Relaxed structures: Pnma NiSi(001) on P21/c MoO2(100)

5 cells of NiSi(001) on 3 of MoO2(100), with [100] along [010]; the film is strained by +1.6% and −4.8% in the plane and +1.7% along its normal. The learned potential PET-MAD placed the film on the substrate, for up to three pairs of terminations. DFT then relaxed up to 6 Å on each side of the interface, with the rest of the substrate held and the rest of the film rigid, and the same atoms of each slab alone.

The interface (36 Mo, 50 Ni, 72 O and 50 Si atoms), relaxed in r2SCAN+rVV10:
208
Lattice="4.8651 0 0 0 16.9083 0 0 0 40.96" pbc="T T F"
O 1.11 2.231 6.699
O 1.326 5.053 6.7
O 1.11 7.868 6.699
O 1.326 10.689 6.7
O 1.11 13.504 6.699
O 1.326 16.326 6.7
Mo 0.163 0.651 7.445
Mo 2.275 3.469 7.444
Mo 0.163 6.287 7.445
Mo 2.275 9.105 7.444
Mo 0.163 11.923 7.445
Mo 2.275 14.741 7.444
O 3.524 1.947 7.91
O 3.774 4.765 7.908
O 3.524 7.583 7.91
O 3.774 10.401 7.908
O 3.524 13.219 7.91
O 3.774 16.037 7.908
O 1.075 1.069 9.06
O 1.359 3.888 9.056
O 1.075 6.705 9.06
O 1.359 9.524 9.056
O 1.075 12.341 9.06
O 1.359 15.16 9.056
Mo 2.508 2.322 9.619
Mo 4.791 5.139 9.616
Mo 2.508 7.958 9.619
Mo 4.791 10.776 9.616
Mo 2.508 13.594 9.619
Mo 4.791 16.412 9.616
O 3.407 0.657 10.376
O 3.895 3.472 10.374
O 3.407 6.293 10.376
O 3.895 9.108 10.374
O 3.407 11.929 10.376
O 3.895 14.745 10.374
O 1.475 2.28 11.406
O 0.959 5.097 11.407
O 1.475 7.916 11.406
O 0.959 10.733 11.407
O 1.475 13.552 11.406
O 0.959 16.369 11.407
Mo 2.395 0.596 12.2
Mo 0.038 3.414 12.2
Mo 2.395 6.232 12.2
Mo 0.038 9.05 12.2
Mo 2.395 11.868 12.2
Mo 0.038 14.686 12.2
O 3.8 1.85 12.765
O 3.498 4.668 12.765
O 3.8 7.486 12.765
O 3.498 10.304 12.765
O 3.8 13.122 12.765
O 3.498 15.94 12.765
O 1.367 1.037 13.837
O 1.066 3.855 13.837
O 1.367 6.673 13.837
O 1.066 9.491 13.837
O 1.367 12.309 13.837
O 1.066 15.127 13.837
Mo 4.827 2.291 14.402
Mo 2.471 5.109 14.402
Mo 4.827 7.927 14.402
Mo 2.471 10.745 14.402
Mo 4.827 13.563 14.402
Mo 2.471 16.381 14.402
O 3.913 6.226 15.112
O 3.908 0.604 15.203
O 3.386 3.411 15.172
O 3.397 9.063 15.152
O 3.908 11.88 15.192
O 3.394 14.694 15.207
O 0.969 2.243 16.235
O 1.493 5.066 16.2
O 0.96 7.915 16.19
O 1.483 10.723 16.229
O 0.963 13.519 16.25
O 1.476 16.323 16.249
Mo 0.037 6.22 16.881
Mo 2.406 9.046 16.94
Mo 0.061 0.587 17.009
Mo 2.398 3.404 16.989
Mo 0.037 11.848 16.997
Mo 2.404 14.66 17.029
O 3.467 7.433 17.424
O 3.829 4.636 17.476
O 3.542 1.864 17.616
O 3.84 10.238 17.552
O 3.496 13.072 17.622
O 3.793 15.937 17.619
O 1.036 6.692 18.52
O 1.333 3.857 18.645
O 1.428 9.462 18.643
O 1.172 1.014 18.658
O 1.074 12.247 18.664
O 1.345 15.072 18.683
Mo 2.476 7.822 19.048
Mo 4.798 5.185 19.084
Mo 0.04 10.637 19.139
Mo 2.466 2.343 19.164
Mo 2.425 13.497 19.201
Mo 0.033 16.384 19.181
O 3.399 6.252 19.655
O 3.986 8.817 19.91
O 3.641 0.89 20.049
O 3.457 11.786 20.007
O 3.809 14.771 19.975
O 3.718 3.728 20.063
Si 4.497 8.165 21.415
Si 4.53 14.678 21.489
Si 4.173 1.053 21.636
Si 4.221 4.347 21.586
Si 4.029 11.511 21.583
Ni 0.845 6.216 21.938
Ni 0.886 9.952 22.098
Ni 0.946 12.921 22.131
Ni 0.918 16.446 22.092
Ni 0.935 2.697 22.21
Ni 3.371 6.351 22.581
Ni 3.385 9.663 22.803
Ni 3.393 2.783 22.914
Ni 3.429 13.227 22.861
Ni 3.424 16.194 22.866
Si 1.955 4.568 23.114
Si 1.862 8.002 23.059
Si 2.003 1.06 23.305
Si 2.025 11.412 23.337
Si 1.818 14.703 23.303
Si 0.127 6.271 24.136
Si 0.161 9.63 24.283
Si 0.181 16.394 24.343
Si 0.186 2.89 24.363
Si 0.188 13.005 24.358
Ni 3.464 7.93 24.826
Ni 3.528 1.162 24.944
Ni 3.484 4.605 24.858
Ni 3.535 11.326 24.943
Ni 3.505 14.7 24.95
Ni 1.063 4.641 25.502
Ni 1.048 7.907 25.476
Ni 1.103 1.184 25.578
Ni 1.102 11.293 25.579
Ni 1.093 14.707 25.578
Si 2.587 2.912 26.107
Si 2.602 6.273 26.13
Si 2.59 9.591 26.119
Si 2.598 13.008 26.155
Si 2.605 16.396 26.158
Si 4.344 1.182 27.103
Si 4.344 4.564 27.103
Si 4.344 7.946 27.103
Si 4.344 11.327 27.103
Si 4.344 14.709 27.103
Ni 0.985 2.872 27.715
Ni 0.985 6.254 27.715
Ni 0.985 9.636 27.715
Ni 0.985 13.017 27.715
Ni 0.985 16.399 27.715
Ni 3.419 2.872 28.361
Ni 3.419 6.253 28.361
Ni 3.419 9.635 28.361
Ni 3.419 13.017 28.361
Ni 3.419 16.398 28.361
Si 1.911 1.182 28.973
Si 1.911 4.563 28.973
Si 1.911 7.945 28.973
Si 1.911 11.327 28.973
Si 1.911 14.708 28.973
Si 0.162 2.874 29.925
Si 0.162 6.256 29.925
Si 0.162 9.637 29.925
Si 0.162 13.019 29.925
Si 0.162 16.401 29.925
Ni 3.524 1.182 30.532
Ni 3.524 4.564 30.532
Ni 3.524 7.946 30.532
Ni 3.524 11.327 30.532
Ni 3.524 14.709 30.532
Ni 1.075 1.183 31.166
Ni 1.075 4.564 31.166
Ni 1.075 7.946 31.166
Ni 1.075 11.327 31.166
Ni 1.075 14.709 31.166
Si 2.578 2.874 31.727
Si 2.578 6.255 31.727
Si 2.578 9.637 31.727
Si 2.578 13.019 31.727
Si 2.578 16.4 31.727
Si 4.333 1.184 32.794
Si 4.333 4.565 32.794
Si 4.333 7.947 32.794
Si 4.333 11.329 32.794
Si 4.333 14.71 32.794
Ni 0.936 2.875 33.26
Ni 0.936 6.256 33.26
Ni 0.936 9.638 33.26
Ni 0.936 13.02 33.26
Ni 0.936 16.401 33.26
Ni 3.337 2.874 33.906
Ni 3.337 6.256 33.906
Ni 3.337 9.638 33.906
Ni 3.337 13.019 33.906
Ni 3.337 16.401 33.906
Si 1.901 1.182 34.319
Si 1.901 4.564 34.319
Si 1.901 7.945 34.319
Si 1.901 11.327 34.319
Si 1.901 14.708 34.319

The strained slab of Pnma NiSi(001) alone (50 Ni and 50 Si atoms), relaxed in r2SCAN+rVV10:
100
Lattice="4.8651 0 0 0 16.9083 0 0 0 25.92" pbc="T T F"
Si 0.005 8.019 6.506
Si 0.004 14.551 6.507
Si 4.177 11.284 6.75
Si 4.369 1.049 7.079
Si 4.369 4.612 7.08
Ni 1.067 6.192 7.199
Ni 1.04 9.882 7.201
Ni 1.04 12.687 7.202
Ni 1.067 16.376 7.199
Ni 1.028 2.831 7.316
Ni 3.527 6.597 7.665
Ni 3.539 9.388 7.749
Ni 3.539 13.181 7.748
Ni 3.527 15.974 7.669
Ni 3.492 2.83 7.968
Si 2.105 1.066 8.304
Si 2.106 4.595 8.305
Si 1.892 7.997 8.332
Si 1.892 14.572 8.332
Si 2.228 11.284 8.385
Si 0.224 6.254 9.325
Si 0.226 16.314 9.326
Si 0.25 9.607 9.362
Si 0.249 12.96 9.361
Si 0.32 2.829 9.457
Ni 3.652 1.124 9.96
Ni 3.653 4.534 9.961
Ni 3.605 7.923 9.965
Ni 3.667 11.283 10.017
Ni 3.605 14.645 9.965
Ni 1.216 1.08 10.603
Ni 1.217 4.579 10.603
Ni 1.192 7.904 10.602
Ni 1.224 11.284 10.619
Ni 1.192 14.663 10.603
Si 2.708 2.829 11.193
Si 2.732 6.228 11.215
Si 2.713 9.587 11.225
Si 2.714 12.981 11.225
Si 2.732 16.34 11.215
Si 4.472 1.139 12.178
Si 4.472 4.521 12.178
Si 4.472 7.903 12.178
Si 4.472 11.284 12.178
Si 4.472 14.666 12.178
Ni 1.114 2.829 12.79
Ni 1.114 6.211 12.79
Ni 1.114 9.592 12.79
Ni 1.114 12.974 12.79
Ni 1.114 16.356 12.79
Ni 3.547 2.828 13.436
Ni 3.547 6.21 13.436
Ni 3.547 9.592 13.436
Ni 3.547 12.973 13.436
Ni 3.547 16.355 13.436
Si 2.039 1.138 14.049
Si 2.039 4.52 14.049
Si 2.039 7.902 14.049
Si 2.039 11.283 14.049
Si 2.039 14.665 14.049
Si 0.291 2.831 15.001
Si 0.291 6.212 15.001
Si 0.291 9.594 15.001
Si 0.291 12.976 15.001
Si 0.291 16.358 15.001
Ni 3.653 1.139 15.607
Ni 3.653 4.521 15.607
Ni 3.653 7.902 15.607
Ni 3.653 11.284 15.607
Ni 3.653 14.666 15.607
Ni 1.204 1.139 16.241
Ni 1.204 4.521 16.241
Ni 1.204 7.903 16.241
Ni 1.204 11.284 16.241
Ni 1.204 14.666 16.241
Si 2.706 2.83 16.802
Si 2.706 6.212 16.802
Si 2.706 9.594 16.802
Si 2.706 12.975 16.802
Si 2.706 16.357 16.802
Si 4.462 1.141 17.869
Si 4.462 4.522 17.869
Si 4.462 7.904 17.869
Si 4.462 11.286 17.869
Si 4.462 14.667 17.869
Ni 1.064 2.831 18.335
Ni 1.064 6.213 18.335
Ni 1.064 9.595 18.335
Ni 1.064 12.976 18.335
Ni 1.064 16.358 18.335
Ni 3.466 2.831 18.981
Ni 3.466 6.213 18.981
Ni 3.466 9.595 18.981
Ni 3.466 12.976 18.981
Ni 3.466 16.358 18.981
Si 2.03 1.139 19.395
Si 2.03 4.52 19.395
Si 2.03 7.902 19.395
Si 2.03 11.284 19.395
Si 2.03 14.665 19.395
